Relaxed surfaces of AgInSeTe (Cc)

Miller indices refer to the conventional cell with roughly a = 8.9 Å, b = 8.9 Å, c = 7.6 Å, beta = 126.0°. A slab's termination, or an adsorbate's site, needn't be the most stable one. Unless it was free, the lattice is the bulk crystal's, which may come from another functional.

A (110) slab (6 Ag, 6 In, 6 Se and 6 Te atoms), relaxed in r2SCAN+rVV10 with the first 11 atoms held:
24
Lattice="6.2885 0 0 -3.0683 6.8728 0 0 0 30.618" pbc="T T F"
Te 5.549 1.018 12.167
Ag 3.813 3.077 12.825
Te -0.745 5.138 13.534
Ag 0.817 0.425 14.396
Se 2.418 2.432 14.979
In 0.945 4.479 15.653
Se 2.4 6.545 16.335
In 3.952 1.701 16.97
Te -0.733 3.829 17.793
Ag -2.468 5.887 18.451
Te 2.331 1.075 19.159
Te -0.28 2.446 7.525
Ag 4.03 0.941 8.366
Ag 4.302 3.818 9.098
Se -0.81 6.37 9.392
In 0.83 1.681 9.931
Se 2.337 3.712 10.741
In 0.851 5.794 11.337
Ag 0.61 3.056 20.108
Se 2.262 5.156 20.478
In 3.996 0.432 21.327
In -1.946 4.642 21.889
Se -0.795 2.379 22.203
Te -0.814 6.613 23.359

A (010) slab (6 Ag, 6 In, 6 Se and 6 Te atoms), relaxed in r2SCAN+rVV10:
24
Lattice="7.5266 0 0 -2.3995 7.2603 0 0 0 25.7835" pbc="T T F"
Te -1.184 6.282 6.755
Se 3.767 2.736 7.477
In 5.997 3.927 8.021
Ag 3.264 0.186 8.072
Ag -1.945 7.018 9.276
Se 0.069 2.53 9.484
In 2.468 3.564 9.562
Te 2.787 6.346 9.669
Ag -1.144 3.699 11.534
Se -1.043 6.36 11.699
Te 3.801 2.743 11.895
In 1.43 7.203 11.956
In -2.333 7.203 13.827
Te 0.038 2.743 13.888
Se 2.72 6.36 14.084
Ag 2.62 3.699 14.25
Te -0.976 6.346 16.114
In 6.232 3.564 16.221
Se 3.832 2.53 16.299
Ag 1.818 7.018 16.507
Ag 7.027 0.186 17.711
In 2.234 3.927 17.763
Se 0.003 2.736 18.307
Te 2.58 6.282 19.029

A (110) slab (6 Ag, 6 In, 6 Se and 6 Te atoms), relaxed in r2SCAN+rVV10 with the first 11 atoms held:
24
Lattice="6.2885 0 0 -3.0683 6.8728 0 0 0 30.6933" pbc="T T F"
Ag 0.817 0.425 12.243
Se 2.418 2.432 12.825
In 0.945 4.479 13.499
Se 2.4 6.545 14.181
In 3.952 1.701 14.816
Te -0.733 3.829 15.639
Ag -2.468 5.887 16.297
Te 2.331 1.075 17.005
Ag 0.824 3.236 17.868
Se 2.425 5.242 18.451
In 4.02 0.417 19.125
Se -0.712 6.532 7.302
Se 2.455 3.845 8.328
In 1.338 1.563 8.583
In 0.867 5.726 9.153
Te 5.408 1.084 10.128
Ag 3.64 3.228 10.583
Te -0.736 5.13 11.385
Se -0.865 2.545 19.763
In 3.854 4.52 20.543
Te -0.888 6.8 21.192
Ag 1.041 2.551 21.472
Ag 0.941 5.325 22.352
Te 2.907 3.743 23.026

A (11-1) slab (6 Ag, 6 In, 6 Se and 6 Te atoms), relaxed in r2SCAN+rVV10 with the first 11 atoms held:
24
Lattice="6.2885 0 0 -3.0756 6.9388 0 0 0 30.2918" pbc="T T F"
Te -0.747 4.639 11.948
Ag 0.81 2.484 12.772
Se 5.461 0.472 13.296
Ag 3.806 5.31 14.002
Se 2.41 3.186 14.74
In 3.945 1.145 15.313
Te -0.752 5.942 16.087
In 0.937 3.839 16.795
Te -0.74 1.723 17.52
Ag -2.259 6.508 18.344
Se 2.393 4.496 18.868
Se -1.189 3.406 7.427
Ag 0.712 4.792 8.195
Ag 0.303 1.823 8.764
Se 2.516 6.21 9.185
In 4.03 4.07 9.654
Te 2.363 1.949 10.52
In 0.937 6.736 11.217
Ag 4.033 2.603 19.671
Se 2.621 0.322 20.138
In 0.876 5.099 20.935
In 0.553 0.755 21.571
Te -0.807 3.113 21.945
Te 2.657 5.658 22.974

A (20-1) slab (6 Ag, 6 In, 6 Se and 6 Te atoms), relaxed in r2SCAN+rVV10 with the first 8 atoms held:
24
Lattice="7.5898 0 0 -2.3735 7.2092 0 0 0 25.6924" pbc="T T F"
In 5.678 2.669 11.643
Se 5.688 0.053 11.725
Te 0.696 3.654 11.729
Ag 0.819 6.433 11.827
Se 1.816 0.009 13.947
In 4.544 6.41 13.865
Ag 1.823 2.639 14.049
Te 4.424 3.625 13.951
Te 3.422 7.158 6.75
Se 0.788 3.56 7.358
In 1.261 6.04 7.886
Ag 6.07 2.324 8.016
Ag 4.142 6.476 9.299
In 2.035 2.685 9.451
Se 4.454 3.683 9.561
Te -0.64 7.13 9.56
Te 5.545 0.17 16.087
Se 0.459 3.596 16.148
In 0.62 6.219 16.077
Ag 5.372 3.021 16.518
In 2.269 2.596 17.689
Ag 4.722 5.832 17.697
Te -0.533 7.157 18.435
Se 4.279 3.577 18.804

A (221) slab (10 Ag, 10 In, 10 Se and 10 Te atoms), relaxed in r2SCAN+rVV10 with the first 8 atoms held:
40
Lattice="6.2885 0 0 0.1592 17.4859 0 0 0 23.4291" pbc="T T F"
In 4.104 15.723 11.622
Te 5.549 0.517 11.716
Ag 3.813 2.678 11.678
Te 5.544 4.857 11.685
Se 5.638 9.267 11.713
In 4.165 11.423 11.693
Se 5.62 13.598 11.673
Ag 4.037 7.18 11.807
Te 5.899 13.487 6.764
Te 5.782 0.394 7.021
Se 5.654 9.113 7.064
Se 5.686 4.874 7.321
In 4.61 11.383 7.781
Ag 4.535 2.585 7.956
In 4.544 7.037 8.044
Ag 4.68 15.627 7.969
In 0.889 0.376 9.344
Ag 0.573 13.822 9.313
In 0.912 4.634 9.431
Ag 0.648 9.367 9.384
Se 2.415 2.556 9.465
Te 2.448 11.514 9.47
Se 2.549 15.7 9.523
Te 2.316 7.095 9.601
Se 2.237 2.629 13.821
Se 2.37 7.106 13.839
In 0.957 4.958 13.915
Te 2.496 11.524 13.932
Te 2.445 15.719 13.898
In 0.817 9.264 13.978
Ag 0.631 0.477 14.139
Ag 0.463 13.508 14.064
In 4.359 2.567 15.229
Ag 4.425 7.201 15.39
In 4.644 15.718 15.531
Ag 4.746 11.654 15.55
Te 5.612 4.814 16.18
Se 5.422 0.524 16.33
Te 5.82 9.274 16.368
Se 5.868 13.795 16.494

A (22-3) slab (10 Ag, 10 In, 10 Se and 10 Te atoms), relaxed in r2SCAN+rVV10 with the first 8 atoms held:
40
Lattice="6.2885 0 0 0.13 17.693 0 0 0 23.3365" pbc="T T F"
In 3.945 1.778 11.57
Ag 3.806 6.144 11.638
Se 2.386 8.36 11.63
In 4.143 14.975 11.64
Te 2.454 17.195 11.631
Se 2.41 3.896 11.67
Te 2.466 12.739 11.662
Ag 4.022 10.435 11.766
Te 2.354 17.202 6.746
Te 2.333 3.957 6.975
Se 2.172 12.913 7.131
Se 2.294 8.288 7.341
In 3.523 1.58 7.821
Ag 3.221 10.7 7.784
Ag 3.485 15.004 7.944
In 3.542 6.179 8.049
Ag 1.124 17.072 9.183
In 0.876 12.939 9.29
Ag 1.007 3.621 9.415
Te 5.458 10.666 9.394
Se 5.497 1.62 9.458
In 0.846 8.496 9.498
Se 5.615 15.061 9.485
Te 5.738 6.021 9.624
In 0.816 8.301 13.746
Se 5.853 10.651 13.677
Te 5.517 6.058 13.832
Se 5.621 15.121 13.811
Te 5.521 1.602 13.871
In 0.966 3.812 13.931
Ag 0.951 13.026 13.987
Ag 1.302 17.245 14.137
In 3.73 10.607 15.059
In 3.597 15.194 15.381
Ag 3.255 1.559 15.472
Ag 3.349 5.927 15.482
Te 2.382 8.434 16.059
Se 2.156 3.801 16.151
Te 2.541 12.773 16.27
Se 2.399 17.07 16.471
